Relaxed structures: R-3m MgAl2Se4(0001) on Pn-3m Ag2O(100)

5 cells of MgAl2Se4(0001) on 3 of Ag2O(100), with [10-10] along [011]; the film is strained by +3.6% and −0.3% in the plane and −0.6% along its normal. The learned potential PET-MAD placed the film on the substrate, for up to three pairs of terminations. DFT then relaxed up to 6 Å on each side of the interface, with the rest of the substrate held and the rest of the film rigid, and the same atoms of each slab alone.

The interface (60 Ag, 20 Al, 10 Mg, 30 O and 40 Se atoms), relaxed in r2SCAN+rVV10:
160
Lattice="4.7286 4.7286 0 -9.4571 4.7286 0 0 0 60.48" pbc="T T F"
Ag -1.149 1.167 7.087
Ag -5.878 5.896 7.087
Ag -1.149 5.896 7.087
O -2.673 2.689 7.314
O 2.056 2.689 7.314
O -2.673 7.417 7.314
Ag 1.121 1.397 8.585
Ag -6.111 3.624 8.585
Ag -1.382 3.624 8.585
Ag 3.346 3.624 8.585
Ag -3.608 6.126 8.585
Ag 1.121 6.126 8.585
O 0.004 0.011 9.674
O -4.724 4.739 9.674
O 0.004 4.739 9.674
Ag -1.169 1.176 10.904
Ag -3.551 3.559 10.889
Ag 1.177 3.559 10.889
Ag -5.897 5.904 10.904
Ag -1.169 5.904 10.904
Ag -3.551 8.288 10.889
O -2.364 2.364 12.084
O 2.364 2.364 12.084
O -2.364 7.093 12.084
Ag 1.182 1.182 13.266
Ag -5.911 3.546 13.266
Ag -1.182 3.546 13.266
Ag 3.546 3.546 13.266
Ag -3.546 5.911 13.266
Ag 1.182 5.911 13.266
O 0 0 14.448
O -4.729 4.729 14.448
O 0 4.729 14.448
Ag -1.182 1.182 15.63
Ag -3.546 3.546 15.63
Ag 1.182 3.546 15.63
Ag -5.911 5.911 15.63
Ag -1.182 5.911 15.63
Ag -3.546 8.275 15.63
O -2.364 2.364 16.812
O 2.364 2.364 16.812
O -2.364 7.093 16.812
Ag 1.182 1.182 17.994
Ag -5.911 3.546 17.994
Ag -1.182 3.546 17.994
Ag 3.546 3.546 17.994
Ag -3.546 5.911 17.994
Ag 1.182 5.911 17.994
O 0 0 19.176
O -4.729 4.729 19.176
O 0 4.729 19.176
Ag -1.182 1.182 20.358
Ag -3.546 3.546 20.358
Ag 1.182 3.546 20.358
Ag -5.911 5.911 20.358
Ag -1.182 5.911 20.358
Ag -3.546 8.275 20.358
O -2.364 2.364 21.541
O 2.364 2.364 21.541
O -2.364 7.093 21.541
Ag 1.182 1.182 22.723
Ag -5.911 3.546 22.723
Ag -1.182 3.546 22.723
Ag 3.546 3.546 22.723
Ag -3.546 5.911 22.723
Ag 1.182 5.911 22.723
O 0 0 23.905
O -4.729 4.729 23.905
O 0 4.729 23.905
Ag -1.236 1.149 25.073
Ag -3.568 3.486 25.053
Ag 1.172 3.504 25.061
Ag -5.92 5.899 25.104
Ag -1.211 5.933 25.072
Ag -3.527 8.287 25.086
O -2.466 2.259 26.278
O 2.304 2.304 26.293
O -2.313 7.172 26.306
Ag 0.917 1.142 27.309
Ag -5.769 3.735 27.339
Ag 0.876 5.799 27.277
Ag 3.423 3.626 27.428
Ag -1.417 3.665 27.391
Ag -3.53 5.955 27.468
O -0.265 0.145 28.638
O -0.407 4.941 28.623
O -4.687 4.83 28.695
Ag 1.079 3.356 28.936
Ag -3.243 8.32 28.985
Ag -3.585 3.008 29.164
Se -5.345 7.68 31.15
Se 0.36 2.04 31.209
Se -6.314 3.89 31.188
Se -2.468 4.887 31.151
Se 1.326 5.876 31.192
Al -1.833 2.739 32.225
Al 1.964 3.611 32.206
Al -8.489 4.529 32.207
Al -4.672 5.512 32.155
Al -0.896 6.456 32.204
Se -1.756 2.785 34.508
Se 2.018 3.741 34.488
Se -8.398 4.673 34.491
Se -4.61 5.606 34.456
Se -0.815 6.56 34.493
Mg 0.42 2.132 35.903
Mg -6.2 4.023 35.903
Mg -2.418 4.969 35.903
Mg 1.365 5.915 35.903
Mg -5.255 7.806 35.903
Se -4.015 3.369 37.317
Se -0.233 4.315 37.317
Se 3.55 5.26 37.317
Se -6.853 6.206 37.317
Se -3.07 7.152 37.317
Al -1.141 0.573 39.606
Al -3.978 3.41 39.606
Al -0.195 4.355 39.606
Al -6.815 6.247 39.606
Al -3.032 7.193 39.606
Se 0.447 2.165 40.631
Se -6.173 4.056 40.631
Se -2.39 5.002 40.631
Se 1.393 5.948 40.631
Se -5.227 7.839 40.631
Se -4.02 3.365 43.95
Se -0.237 4.311 43.95
Se 3.546 5.257 43.95
Se -6.857 6.202 43.95
Se -3.074 7.148 43.95
Al 0.406 2.118 44.977
Al -6.214 4.01 44.977
Al -2.431 4.956 44.977
Al 1.352 5.901 44.977
Al -5.268 7.793 44.977
Se 0.441 2.155 47.265
Se -6.179 4.047 47.265
Se -2.397 4.992 47.265
Se 1.386 5.938 47.265
Se -5.234 7.83 47.265
Mg -3.994 3.393 48.681
Mg -0.211 4.338 48.681
Mg 3.572 5.284 48.681
Mg -6.831 6.23 48.681
Mg -3.048 7.176 48.681
Se -1.805 2.74 50.094
Se 1.977 3.686 50.094
Se -8.425 4.631 50.094
Se -4.643 5.577 50.094
Se -0.86 6.523 50.094
Al -1.72 2.819 52.38
Al 2.062 3.765 52.38
Al -8.341 4.711 52.38
Al -4.558 5.657 52.38
Al -0.775 6.602 52.38
Se -1.079 0.627 53.412
Se -3.916 3.465 53.412
Se -0.133 4.41 53.412
Se -6.753 6.302 53.412
Se -2.97 7.247 53.412

The strained slab of R-3m MgAl2Se4(0001) alone (20 Al, 10 Mg and 40 Se atoms), relaxed in r2SCAN+rVV10:
70
Lattice="4.7286 4.7286 0 -9.4571 4.7286 0 0 0 35.84" pbc="T T F"
Se 0.34 2.06 6.803
Se -6.28 3.951 6.8
Se -2.496 4.897 6.801
Se 1.286 5.843 6.801
Se -5.334 7.734 6.802
Al -1.853 2.704 7.833
Al 1.93 3.65 7.832
Al -8.473 4.594 7.832
Al -4.689 5.54 7.832
Al -0.907 6.487 7.832
Se -1.77 2.798 10.117
Se 2.013 3.744 10.116
Se -8.39 4.689 10.116
Se -4.606 5.635 10.116
Se -0.824 6.581 10.116
Mg 0.419 2.149 11.531
Mg -6.201 4.041 11.531
Mg -2.418 4.986 11.531
Mg 1.364 5.932 11.531
Mg -5.256 7.824 11.531
Se -4.016 3.386 12.945
Se -0.233 4.332 12.945
Se 3.549 5.278 12.945
Se -6.854 6.223 12.945
Se -3.071 7.169 12.945
Al -1.142 0.59 15.234
Al -3.979 3.427 15.234
Al -0.196 4.373 15.234
Al -6.816 6.264 15.234
Al -3.033 7.21 15.234
Se 0.446 2.182 16.26
Se -6.174 4.074 16.26
Se -2.391 5.019 16.26
Se 1.392 5.965 16.26
Se -5.228 7.856 16.26
Se -4.021 3.383 19.579
Se -0.238 4.329 19.579
Se 3.545 5.274 19.579
Se -6.858 6.22 19.579
Se -3.075 7.166 19.579
Al 0.405 2.136 20.605
Al -6.215 4.027 20.605
Al -2.432 4.973 20.605
Al 1.351 5.919 20.605
Al -5.269 7.81 20.605
Se 0.44 2.173 22.894
Se -6.18 4.064 22.894
Se -2.397 5.01 22.894
Se 1.385 5.956 22.894
Se -5.235 7.847 22.894
Mg -3.995 3.41 24.309
Mg -0.212 4.356 24.309
Mg 3.571 5.302 24.309
Mg -6.832 6.247 24.309
Mg -3.049 7.193 24.309
Se -1.806 2.757 25.723
Se 1.977 3.703 25.723
Se -8.426 4.649 25.723
Se -4.643 5.594 25.723
Se -0.861 6.54 25.723
Al -1.721 2.837 28.009
Al 2.062 3.783 28.009
Al -8.341 4.728 28.009
Al -4.558 5.674 28.009
Al -0.776 6.62 28.009
Se -1.079 0.645 29.04
Se -3.917 3.482 29.04
Se -0.134 4.428 29.04
Se -6.754 6.319 29.04
Se -2.971 7.265 29.04
